Relaxed crystal structures

LiBiO2 (C2/c), relaxed in r2SCAN+rVV10:
{"group": "C2/c", "cell": {"a": 7.897, "b": 7.347, "c": 5.345, "beta": 130.57}, "sites": [["Li", "4e", 0, 0.0556, 0.25], ["Bi", "4e", 0, 0.6416, 0.25], ["O", "8f", 0.1517, 0.1571, 0.1105]]}

Bi2O3 (Pmn21), relaxed in r2SCAN+rVV10:
{"group": "Pmn2_1", "cell": {"a": 6.016, "b": 5.288, "c": 5.335}, "sites": [["Bi", "2a", 0, 0.0229, 0], ["Bi", "2a", 0, 0.5458, 0.4459], ["O", "2a", 0, 0.2299, 0.6723], ["O", "4b", 0.2426, 0.2661, 0.1848]]}
